Relaxed structures from a DFT study of these cases:
- tetrakis(dimethylamido)hafnium adsorbed on a full inhibitor layer of acetylacetone (enol) (bound by Hacac + OH* → C5H7O2* + H2O; 3.0 per nm²) on hydroxylated monoclinic ZrO2(-111), with 4.5 bridging OH per nm²
- the reaction O-H* + Hf(NMe2)4 → O-Hf(NMe2)3* + HNMe2 (Hf(NMe2)4 = tetrakis(dimethylamido)hafnium) at a full inhibitor layer of acetylacetone (enol) (bound by Hacac + OH* → C5H7O2* + H2O; 3.0 per nm²) on hydroxylated monoclinic ZrO2(-111), with 4.5 bridging OH per nm²
- the reaction [C5H7O2]* + Hf(NMe2)4 → NMe2* + [C5H7O2]Hf(NMe2)3* (Hf(NMe2)4 = tetrakis(dimethylamido)hafnium) at a full inhibitor layer of acetylacetone (enol) (bound by Hacac + OH* → C5H7O2* + H2O; 3.0 per nm²) on hydroxylated monoclinic ZrO2(-111), with 4.5 bridging OH per nm²
- tetrakis(dimethylamido)hafnium adsorbed on a full inhibitor layer of acetylacetone (enol) (bound by Hacac + OH* → C5H7O2* + H2O; 3.0 per nm²), less one molecule per cell, on hydroxylated monoclinic ZrO2(-111), with 4.5 bridging OH per nm²
- the reaction O-H* + Hf(NMe2)4 → O-Hf(NMe2)3* + HNMe2 (Hf(NMe2)4 = tetrakis(dimethylamido)hafnium) at a full inhibitor layer of acetylacetone (enol) (bound by Hacac + OH* → C5H7O2* + H2O; 3.0 per nm²), less one molecule per cell, on hydroxylated monoclinic ZrO2(-111), with 4.5 bridging OH per nm²
- the reaction [C5H7O2]* + Hf(NMe2)4 → NMe2* + [C5H7O2]Hf(NMe2)3* (Hf(NMe2)4 = tetrakis(dimethylamido)hafnium) at a full inhibitor layer of acetylacetone (enol) (bound by Hacac + OH* → C5H7O2* + H2O; 3.0 per nm²), less one molecule per cell, on hydroxylated monoclinic ZrO2(-111), with 4.5 bridging OH per nm²

They can include metastable forms and reference structures, such as a clean host or a free molecule. Learned potentials proposed many of the starting structures, and made any amorphous part.

A slab (C20H36O82Zr36), relaxed in r2SCAN+rVV10 with the first 45 atoms held:
174
Lattice="11.9703 0 0 -4.9808 11.1149 0 0 0 27.5" pbc="T T F"
H 0.136 2.003 6.001
H 6.455 5.707 6.001
H 0.808 9.414 6
H 7.439 2.711 6.131
H 1.79 6.416 6.131
H -3.862 10.115 6.135
O -0.314 2.757 6.399
O 6.005 6.461 6.4
O 0.357 10.167 6.4
O 7.946 3.331 6.665
O 2.297 7.037 6.664
O -3.355 10.739 6.665
O 10.665 0.424 7.316
O 5.014 4.129 7.315
O -0.636 7.834 7.316
O 4.149 0.677 7.63
O 8.146 0.699 7.563
Zr 9.684 2.355 7.648
O -1.501 4.382 7.631
O 2.496 4.404 7.561
Zr 4.033 6.059 7.648
O -3.155 8.109 7.562
O 4.819 8.087 7.63
Zr -1.617 9.764 7.647
Zr 3.741 2.632 8.046
Zr -1.91 6.337 8.046
Zr 4.411 10.042 8.046
Zr 6.226 0.108 8.101
Zr 0.575 3.813 8.1
Zr 6.894 7.518 8.101
O 1.751 2.014 8.175
O 8.07 5.719 8.178
O 2.42 9.424 8.178
Zr 0.501 0.4 8.405
Zr 6.821 4.106 8.405
Zr 1.17 7.811 8.405
O 5.89 2.14 8.743
O 0.24 5.845 8.743
O 6.559 9.55 8.743
O -0.659 2.231 9.026
O 5.661 5.936 9.027
O 0.01 9.641 9.027
O 8.57 3.07 9.241
O 2.919 6.775 9.241
O -2.731 10.48 9.241
O 3.802 3.022 9.99
O -1.848 6.722 9.976
O 4.471 10.435 9.978
O 6.673 0.2 10.316
O 1.04 3.892 10.309
O 7.345 7.597 10.316
O 0.249 0.318 10.539
O 6.562 4.026 10.547
O 0.911 7.721 10.546
Zr -0.092 5.727 10.835
Zr 6.219 9.45 10.841
Zr 5.554 2.048 10.883
O 4.24 0.471 11.027
O -1.408 4.166 11.005
O 4.921 7.872 11.036
Zr -0.266 2.336 11.138
Zr 6.04 6.042 11.19
Zr 0.396 9.754 11.174
Zr 8.615 3.535 11.264
Zr 2.972 7.27 11.255
Zr -2.67 10.965 11.264
O 9.762 1.73 11.423
O 4.095 5.45 11.437
O -1.562 9.136 11.432
Zr 8.416 0.178 11.569
Zr 2.807 3.85 11.593
Zr -2.877 7.566 11.552
O 2.468 9.294 11.847
O 1.801 1.864 11.884
O 8.111 5.563 11.878
O 7.311 1.995 12.1
O 1.66 5.69 12.087
O -4.006 9.407 12.086
O -1.137 6.574 12.414
O 5.189 10.299 12.422
O 4.545 2.933 12.475
O -0.172 2.906 13.142
O 6.133 6.515 13.248
O 0.442 10.239 13.173
O 8.986 3.631 13.442
O 3.34 7.385 13.448
O -2.315 11.051 13.468
O -3.199 7.48 13.649
O 8.112 0.08 13.669
O 2.447 3.764 13.705
Zr 1.545 1.764 14.015
Zr 7.875 5.44 13.997
Zr 2.185 9.2 13.989
O 0.224 0.204 14.122
O 0.887 7.605 14.069
O 6.613 3.843 14.236
Zr 2.067 5.787 14.23
Zr -1.076 7.053 14.339
Zr -3.588 9.476 14.256
Zr 7.734 2.036 14.436
Zr 5.236 10.717 14.357
Zr 4.581 3.322 14.499
O 5.749 1.476 14.666
Zr -1.261 3.608 14.663
O 9.875 1.576 14.839
O 0.173 5.222 14.821
O 4.088 5.351 14.844
Zr 4.987 7.316 14.813
O 6.476 8.907 14.778
Zr -0.615 11.004 14.835
O -1.551 8.972 14.93
O 3.276 1.77 15.127
O -2.291 5.515 15.053
O 3.976 9.196 15.089
O 0.391 2.597 15.741
O 1.131 9.929 15.662
O 6.812 6.148 15.785
O 8.695 3.343 16.146
H 1.671 10.615 16.109
H 0.975 3.18 16.238
O 2.368 6.758 16.154
O -3.256 10.453 16.17
O 7.612 0.892 16.403
O 5.19 3.692 16.668
H 11.377 0.725 16.808
H -3.023 7.156 16.904
O 4.856 7.497 17.03
H 0.08 8.108 16.962
O 4.243 0.031 17.074
C 7.116 6.076 17.055
H -0.002 6.325 17.058
H 6.351 10.086 17.13
C -3.689 11.002 17.23
C 1.938 7.177 17.269
C 8.94 3.226 17.393
H 7.556 8.106 17.387
C 6.795 11.037 17.443
H -2.172 5.182 17.505
C 8.052 7.142 17.531
C 0.456 7.219 17.49
C 7.89 1.033 17.63
C 5.453 4.292 17.719
H -1.054 3.854 17.838
C 6.55 5.195 17.942
C 9.892 4.219 17.997
C 3.569 0.395 18.073
C 4.209 7.726 18.09
C 2.163 0.429 18.174
C 8.471 2.18 18.18
H 3.43 10.207 18.247
C 2.82 7.608 18.261
H 1.708 10.503 18.262
H 11.501 0.146 18.474
H 0.189 7.308 18.543
C 2.673 10.953 18.499
H 8.336 7.031 18.577
H 3.789 3.337 18.672
C 4.511 4.122 18.886
H 5.229 1.361 19.017
H 3.977 5.067 19.029
H 6.801 5.358 18.984
H 5.716 8.944 19.009
H 1.736 0.821 19.088
H 9.746 4.314 19.073
H 8.703 2.184 19.236
H 2.406 7.906 19.215
C 4.368 0.756 19.302
C 5.027 8.146 19.286
H 7.717 0.072 19.561
H 5.639 7.295 19.599
H -0.231 10.946 19.744
H 5.048 3.906 19.812
H 3.775 1.276 20.053
H 4.409 8.465 20.124

A slab (C20H36O82Zr36), relaxed in r2SCAN+rVV10 with the first 45 atoms held:
174
Lattice="11.9703 0 0 -4.9808 11.1149 0 0 0 27.5" pbc="T T F"
H 0.136 2.003 6.001
H 6.455 5.707 6.001
H 0.808 9.414 6
H 7.439 2.711 6.131
H 1.79 6.416 6.131
H -3.862 10.115 6.135
O -0.314 2.757 6.399
O 6.005 6.461 6.4
O 0.357 10.167 6.4
O 7.946 3.331 6.665
O 2.297 7.037 6.664
O -3.355 10.739 6.665
O 10.665 0.424 7.316
O 5.014 4.129 7.315
O -0.636 7.834 7.316
O 4.149 0.677 7.63
O 8.146 0.699 7.563
Zr 9.684 2.355 7.648
O -1.501 4.382 7.631
O 2.496 4.404 7.561
Zr 4.033 6.059 7.648
O -3.155 8.109 7.562
O 4.819 8.087 7.63
Zr -1.617 9.764 7.647
Zr 3.741 2.632 8.046
Zr -1.91 6.337 8.046
Zr 4.411 10.042 8.046
Zr 6.226 0.108 8.101
Zr 0.575 3.813 8.1
Zr 6.894 7.518 8.101
O 1.751 2.014 8.175
O 8.07 5.719 8.178
O 2.42 9.424 8.178
Zr 0.501 0.4 8.405
Zr 6.821 4.106 8.405
Zr 1.17 7.811 8.405
O 5.89 2.14 8.743
O 0.24 5.845 8.743
O 6.559 9.55 8.743
O -0.659 2.231 9.026
O 5.661 5.936 9.027
O 0.01 9.641 9.027
O 8.57 3.07 9.241
O 2.919 6.775 9.241
O -2.731 10.48 9.241
O 3.802 3.022 9.991
O -1.847 6.723 9.976
O 4.471 10.435 9.978
O 6.673 0.2 10.316
O 1.04 3.892 10.31
O 7.345 7.596 10.316
O 0.249 0.318 10.539
O 6.561 4.025 10.547
O 0.911 7.721 10.546
Zr -0.092 5.728 10.836
Zr 6.219 9.45 10.841
Zr 5.554 2.048 10.884
O 4.24 0.471 11.026
O -1.408 4.166 11.004
O 4.921 7.872 11.036
Zr -0.266 2.335 11.138
Zr 6.04 6.042 11.189
Zr 0.396 9.753 11.174
Zr 8.616 3.535 11.263
Zr 2.972 7.27 11.255
Zr -2.67 10.965 11.264
O 9.762 1.73 11.422
O 4.095 5.45 11.437
O -1.562 9.136 11.432
Zr 8.416 0.178 11.569
Zr 2.807 3.85 11.594
Zr -2.877 7.566 11.552
O 2.468 9.294 11.847
O 1.802 1.864 11.885
O 8.111 5.562 11.877
O 7.311 1.995 12.1
O 1.66 5.69 12.087
O -4.006 9.407 12.086
O -1.137 6.573 12.414
O 5.188 10.299 12.422
O 4.546 2.933 12.475
O -0.172 2.907 13.142
O 6.133 6.514 13.247
O 0.442 10.239 13.173
O 8.986 3.632 13.442
O 3.34 7.385 13.448
O -2.315 11.05 13.468
O -3.199 7.48 13.648
O 8.112 0.079 13.669
O 2.447 3.763 13.706
Zr 1.545 1.763 14.015
Zr 7.875 5.44 13.996
Zr 2.186 9.2 13.99
O 0.223 0.204 14.121
O 0.888 7.605 14.07
O 6.614 3.842 14.238
Zr 2.067 5.787 14.231
Zr -1.076 7.053 14.339
Zr -3.588 9.476 14.255
Zr 7.734 2.036 14.436
Zr 5.237 10.716 14.357
Zr 4.581 3.322 14.5
O 5.749 1.475 14.666
Zr -1.262 3.607 14.662
O 9.875 1.576 14.838
O 0.172 5.221 14.822
O 4.089 5.351 14.843
Zr 4.989 7.315 14.813
O 6.477 8.906 14.776
Zr -0.614 11.004 14.835
O -1.551 8.971 14.93
O 3.277 1.769 15.126
O -2.291 5.515 15.052
O 3.976 9.196 15.089
O 0.391 2.599 15.742
O 1.131 9.928 15.662
O 6.813 6.148 15.784
O 8.697 3.342 16.146
H 1.67 10.614 16.109
H 0.971 3.197 16.225
O 2.365 6.752 16.157
O -3.257 10.452 16.169
O 7.612 0.89 16.402
O 5.184 3.692 16.667
H 11.38 0.734 16.815
H -3.016 7.14 16.908
H 0.079 8.093 16.946
O 4.856 7.495 17.027
O 4.243 0.031 17.075
C 7.116 6.073 17.055
H 0.001 6.313 17.087
H 6.346 10.091 17.118
C -3.691 10.998 17.231
C 1.939 7.174 17.272
C 8.945 3.222 17.392
H 7.57 8.102 17.383
C 6.793 11.037 17.442
H -2.134 5.165 17.478
C 8.057 7.134 17.532
C 0.458 7.218 17.495
C 7.893 1.03 17.629
C 5.447 4.293 17.718
H -1.052 3.822 17.873
C 6.546 5.193 17.941
C 9.9 4.212 17.996
C 3.568 0.39 18.075
C 4.212 7.725 18.088
C 2.162 0.423 18.177
C 8.477 2.175 18.178
H 3.424 10.199 18.245
C 2.824 7.605 18.263
H 1.704 10.507 18.267
H 11.499 0.135 18.475
H 0.193 7.333 18.546
C 2.673 10.951 18.499
H 8.335 7.023 18.579
H 3.783 3.338 18.67
C 4.504 4.123 18.884
H 5.222 1.364 19.022
H 3.968 5.068 19.025
H 6.799 5.353 18.983
H 5.719 8.95 18.994
H 1.735 0.809 19.093
H 9.727 4.338 19.065
H 8.713 2.178 19.234
H 2.412 7.906 19.216
C 4.367 0.751 19.305
C 5.034 8.151 19.279
H 7.723 0.07 19.561
H 5.649 7.304 19.594
H -0.224 10.941 19.74
H 5.041 3.908 19.81
H 3.771 1.261 20.061
H 4.419 8.475 20.118

A slab (C28H60HfN4O82Zr36), relaxed in r2SCAN+rVV10 with the first 45 atoms held:
211
Lattice="11.9703 0 0 -4.9808 11.1149 0 0 0 32.5" pbc="T T F"
H 0.136 2.003 6.001
H 6.455 5.707 6.001
H 0.808 9.414 6
H 7.439 2.711 6.131
H 1.79 6.416 6.131
H -3.862 10.115 6.135
O -0.314 2.757 6.399
O 6.005 6.461 6.4
O 0.357 10.167 6.4
O 7.946 3.331 6.665
O 2.297 7.037 6.664
O -3.355 10.739 6.665
O 10.665 0.424 7.316
O 5.014 4.129 7.315
O -0.636 7.834 7.316
O 4.149 0.677 7.63
O 8.146 0.699 7.563
Zr 9.684 2.355 7.648
O -1.501 4.382 7.631
O 2.496 4.404 7.561
Zr 4.033 6.059 7.648
O -3.155 8.109 7.562
O 4.819 8.087 7.63
Zr -1.617 9.764 7.648
Zr 3.741 2.632 8.046
Zr -1.91 6.337 8.046
Zr 4.411 10.042 8.046
Zr 6.226 0.108 8.101
Zr 0.575 3.813 8.1
Zr 6.894 7.518 8.101
O 1.751 2.014 8.175
O 8.07 5.719 8.178
O 2.42 9.424 8.178
Zr 0.501 0.4 8.405
Zr 6.821 4.106 8.405
Zr 1.17 7.811 8.405
O 5.89 2.14 8.743
O 0.24 5.845 8.743
O 6.559 9.55 8.743
O -0.659 2.231 9.026
O 5.661 5.936 9.027
O 0.01 9.641 9.027
O 8.57 3.07 9.241
O 2.919 6.775 9.241
O -2.731 10.48 9.241
O 3.807 3.043 9.974
O -1.857 6.688 9.982
O 4.479 10.453 9.97
O 6.67 0.202 10.306
O 1.025 3.892 10.326
O 7.349 7.588 10.314
O 0.248 0.33 10.549
O 6.565 4.036 10.549
O 0.906 7.721 10.542
Zr -0.091 5.734 10.839
Zr 6.216 9.457 10.839
Zr 5.555 2.051 10.868
O 4.234 0.472 10.988
O 4.923 7.878 11.015
O -1.388 4.15 11.077
Zr -0.286 2.357 11.222
Zr 6.049 6.047 11.201
Zr 2.976 7.286 11.242
Zr 0.388 9.755 11.162
Zr -2.664 10.947 11.227
Zr 8.612 3.554 11.3
O 4.103 5.465 11.444
O -1.568 9.119 11.4
Zr 8.416 0.183 11.549
O 9.772 1.74 11.468
Zr 2.818 3.877 11.564
Zr -2.879 7.541 11.555
O 2.468 9.309 11.818
O 1.806 1.874 11.85
O 8.103 5.565 11.909
O 7.319 2.007 12.071
O 1.662 5.699 12.068
O -4.005 9.39 12.075
O 4.52 2.921 12.428
O -1.15 6.56 12.419
O 5.18 10.296 12.408
O 0.426 10.253 13.148
O 6.129 6.554 13.26
O -0.125 2.837 13.408
O 3.335 7.397 13.406
O -2.294 11.029 13.382
O 8.988 3.665 13.496
O 8.115 0.104 13.635
O 2.462 3.767 13.676
O -3.205 7.468 13.655
Zr 1.617 1.713 13.886
Zr 2.182 9.211 13.946
O 0.213 0.221 14.021
O 0.857 7.627 13.968
O 6.55 3.88 14.072
Zr 7.869 5.431 14.054
Zr 2.041 5.801 14.194
Zr -3.599 9.479 14.193
Zr -1.082 7.056 14.345
Zr 5.231 10.774 14.341
Zr 7.714 2.064 14.379
Zr 4.585 3.351 14.445
O 5.746 1.488 14.589
Zr 4.943 7.341 14.787
O 6.506 8.942 14.82
Zr -0.62 11.012 14.819
O 9.831 1.587 14.925
O 0.213 5.234 14.885
O 4.022 5.383 14.891
O -1.576 8.982 14.921
O 3.324 1.751 15.022
Zr -1.312 3.628 15.008
O 3.985 9.234 15.014
O -2.289 5.565 15.134
O 1.153 9.982 15.601
O 6.653 6.099 15.826
O -3.101 10.816 15.926
O 8.375 3.519 16.023
O 2.35 7.01 16.003
H 1.712 10.669 16.035
O 7.575 0.926 16.33
H 1.414 2.629 16.504
H -0.091 8.265 16.467
O 5.266 3.523 16.55
H 3.109 3.103 16.804
H 6.383 10.086 16.768
H 1.251 4.823 16.869
H 11.608 0.727 16.982
O -0.733 3.309 16.952
H -0.035 6.546 16.989
C 1.833 7.599 17.004
O 4.759 7.666 17.007
C 6.72 6.134 17.125
C -3.559 10.682 17.114
C 2.116 3.028 17.229
C 0.347 7.555 17.179
O -0.651 10.993 17.177
C 8.485 3.484 17.304
H 8.563 7.17 17.258
H 7.137 8.191 17.267
C 6.941 10.846 17.328
H -2.239 5.248 17.441
C 7.651 1.203 17.562
H 3.476 5.346 17.563
C 5.543 3.952 17.691
N 1.62 4.335 17.689
C 7.549 7.263 17.657
C 9.101 4.612 18.049
C 6.143 5.206 17.981
C 4.045 8.092 17.96
C 2.648 8.187 17.965
H 2.17 2.329 18.068
C 8.067 2.423 18.076
H 1.507 10.653 18.107
H 0.032 7.874 18.167
C -2.731 10.443 18.194
C -1.335 10.632 18.171
C 2.712 5.093 18.299
H 6.697 10.754 18.38
C 7.319 0.107 18.508
H 5.431 2.009 18.521
H 8.353 5.205 18.555
H 3.198 10.557 18.57
H 2.335 6.009 18.731
H 7.593 7.302 18.745
H 9.974 0.8 18.757
C 5.221 3.026 18.843
H 9.619 4.142 18.88
H 2.176 8.582 18.852
Hf -0.176 3.677 18.982
H 6.305 5.396 19.036
H 5.658 9.022 19.037
H 8.166 2.517 19.147
H 4.155 3.055 19.066
H 3.126 4.506 19.105
C 4.768 8.428 19.24
H -3.191 10.253 19.152
H 0.163 9.719 19.413
H 7.095 0.476 19.507
C -0.638 10.453 19.502
H 5.104 7.489 19.692
H 4.803 0.277 19.813
C 10.137 0.967 19.818
H 5.772 3.264 19.752
H 1.002 6.599 19.779
H 1.091 1.099 19.912
H 4.134 8.946 19.958
N 10.67 2.275 20.064
N -0.712 5.39 20.056
H 10.809 0.176 20.204
H 2.779 1.508 20.233
H -0.478 7.485 20.153
H 9.179 0.815 20.339
N 1.413 3.137 20.272
H -1.331 10.13 20.276
C 0.083 6.559 20.359
C 1.737 1.754 20.502
H -2.546 6.355 20.511
H 9.429 4.602 20.794
C -1.93 5.502 20.843
H 1.902 5.014 21.096
H 3.177 3.803 21.257
C 2.08 3.952 21.255
H 0.36 6.598 21.425
C 10.771 2.434 21.51
H 1.617 1.471 21.562
H -0.719 3.372 21.785
H -1.694 5.675 21.905
H -0.621 1.617 21.966
H 9.771 2.411 21.972
H 1.742 3.71 22.28

A slab (C26H53HfN3O82Zr36), relaxed in r2SCAN+rVV10 with the first 45 atoms held:
201
Lattice="11.9703 0 0 -4.9808 11.1149 0 0 0 32.5" pbc="T T F"
H 0.136 2.003 6.001
H 6.455 5.707 6.001
H 0.808 9.414 6
H 7.439 2.711 6.131
H 1.79 6.416 6.131
H -3.862 10.115 6.135
O -0.314 2.757 6.399
O 6.005 6.461 6.4
O 0.357 10.167 6.4
O 7.946 3.331 6.665
O 2.297 7.037 6.664
O -3.355 10.739 6.665
O 10.665 0.424 7.316
O 5.014 4.129 7.315
O -0.636 7.834 7.316
O 4.149 0.677 7.63
O 8.146 0.699 7.563
Zr 9.684 2.355 7.648
O -1.501 4.382 7.631
O 2.496 4.404 7.561
Zr 4.033 6.059 7.648
O -3.155 8.109 7.562
O 4.819 8.087 7.63
Zr -1.617 9.764 7.648
Zr 3.741 2.632 8.046
Zr -1.91 6.337 8.046
Zr 4.411 10.042 8.046
Zr 6.226 0.108 8.101
Zr 0.575 3.813 8.1
Zr 6.894 7.518 8.101
O 1.751 2.014 8.175
O 8.07 5.719 8.178
O 2.42 9.424 8.178
Zr 0.501 0.4 8.405
Zr 6.821 4.106 8.405
Zr 1.17 7.811 8.405
O 5.89 2.14 8.743
O 0.24 5.845 8.743
O 6.559 9.55 8.743
O -0.659 2.231 9.026
O 5.661 5.936 9.027
O 0.01 9.641 9.027
O 8.57 3.07 9.241
O 2.919 6.775 9.241
O -2.731 10.48 9.241
O 3.807 3.035 9.982
O -1.857 6.693 9.979
O 4.477 10.441 9.975
O 6.671 0.203 10.312
O 1.03 3.887 10.322
O 7.348 7.597 10.314
O 0.249 0.326 10.545
O 6.562 4.029 10.548
O 0.906 7.72 10.543
Zr -0.088 5.731 10.838
Zr 6.217 9.454 10.84
Zr 5.551 2.051 10.88
O 4.237 0.47 11
O 4.921 7.879 11.025
O -1.391 4.153 11.074
Zr -0.278 2.349 11.197
Zr 6.047 6.045 11.191
Zr 2.973 7.277 11.246
Zr 0.391 9.755 11.173
Zr -2.662 10.948 11.229
Zr 8.612 3.543 11.283
O 9.764 1.737 11.444
O 4.104 5.457 11.436
O -1.57 9.126 11.402
Zr 8.415 0.179 11.556
Zr 2.821 3.87 11.577
Zr -2.878 7.551 11.553
O 2.467 9.299 11.823
O 1.816 1.862 11.853
O 8.108 5.561 11.889
O 7.313 2.002 12.085
O 1.666 5.694 12.068
O -4.005 9.406 12.087
O -1.145 6.578 12.408
O 5.201 10.313 12.419
O 4.522 2.916 12.461
O 6.133 6.546 13.237
O 0.418 10.234 13.163
O -0.133 2.808 13.317
O 3.327 7.385 13.423
O -2.292 11.044 13.414
O 8.97 3.651 13.479
O 8.1 0.08 13.634
O -3.207 7.465 13.647
O 2.447 3.751 13.69
Zr 1.625 1.715 13.907
Zr 7.861 5.432 14.022
O 0.874 7.605 14.037
Zr 2.174 9.199 13.959
O 0.231 0.232 14.147
O 6.559 3.858 14.131
Zr 2.045 5.782 14.214
Zr -3.591 9.473 14.218
Zr -1.083 7.033 14.34
Zr 7.701 2.04 14.392
Zr 5.227 10.752 14.353
Zr 4.576 3.338 14.494
O 5.724 1.463 14.635
O 0.159 5.207 14.736
Zr -1.306 3.626 14.838
O 4.077 5.358 14.833
Zr 4.959 7.324 14.782
O 6.499 8.931 14.806
O 9.811 1.576 14.871
O -1.562 8.958 14.909
Zr -0.635 10.992 14.866
O 3.976 9.214 15.041
O 3.269 1.769 15.126
O -2.317 5.538 15.126
O 1.124 9.914 15.622
O 6.719 6.156 15.77
H 1.678 10.61 16.044
O -3.042 10.667 16.006
O 8.394 3.418 16.111
O 2.354 6.765 16.1
O 7.599 0.819 16.297
O 5.326 3.585 16.613
O -0.6 3.205 16.707
H 0.081 8.188 16.699
H -0.328 0.734 16.931
H 6.466 10.083 16.882
H 1.905 3.8 16.954
H -0.07 6.409 16.958
O 4.787 7.589 16.992
C 6.862 6.211 17.062
H 8.756 7.149 17.119
H 7.385 8.248 17.13
C 1.878 7.235 17.179
C -3.495 10.774 17.196
O -0.575 11.042 17.174
C 0.394 7.334 17.316
H 3.229 2.744 17.437
C 8.615 3.274 17.36
C 6.995 10.903 17.382
C 7.855 0.953 17.525
C 7.757 7.31 17.539
H -2.064 5 17.559
C 5.674 4.063 17.709
C 2.52 3.488 17.808
C 6.3 5.318 17.944
C 4.121 7.802 18.044
C 8.34 2.131 18.089
H 3.078 4.38 18.137
C 9.192 4.415 18.138
H 1.803 10.321 18.076
C 2.733 7.676 18.186
H 3.541 10.193 18.158
C -1.251 10.824 18.215
H 0.079 7.513 18.34
C -2.655 10.768 18.296
H 8.399 5.088 18.431
C 2.702 10.856 18.373
H 6.745 10.906 18.437
H 7.827 7.38 18.624
H 5.195 2.219 18.665
Hf -0.265 3.384 18.66
N 1.67 2.943 18.846
C 5.471 3.229 18.952
H 6.498 5.519 18.991
H 5.65 8.992 18.97
H 8.536 2.15 19.15
H 9.571 4.049 19.1
H 2.296 8.004 19.118
H 10.1 0.495 19.287
C 4.906 8.248 19.254
H -3.106 10.76 19.278
H 0.07 9.676 19.422
H 2.69 11.079 19.438
C -0.487 10.614 19.502
H 6.375 3.212 19.56
H 4.678 3.668 19.558
H -2.068 6.093 19.572
H 5.227 0.292 19.653
H 3.163 1.756 19.732
N -0.124 5.238 19.658
H 5.448 7.387 19.652
H 1.972 5.119 19.927
C 2.363 2.449 20.006
H 4.266 8.644 20.041
N 10.952 2.192 20.189
C -1.163 6.108 20.173
H -0.826 7.157 20.204
C 10.378 0.871 20.268
C 1.092 5.56 20.388
H 1.246 6.648 20.422
H -1.146 10.555 20.366
H 2.823 3.257 20.598
H 11.074 0.15 20.73
H 1.665 1.921 20.659
H 9.468 0.862 20.893
H -1.445 5.85 21.21
H 1.054 5.23 21.444
C -0.825 2.687 21.545
H -0.346 3.666 21.549
H -0.197 2.003 22.138
H 10.185 2.777 22.078
